Relaxed crystal structures

Hf3BeN (Cmcm), relaxed in r2SCAN:
{"group": "Cmcm", "cell": {"a": 3.287, "b": 10.971, "c": 8.529}, "sites": [["Hf", "4c", 0, 0.0607, 0.25], ["Hf", "8f", 0, 0.3681, 0.0552], ["Be", "4c", 0, 0.7435, 0.25], ["N", "4a", 0, 0, 0]]}
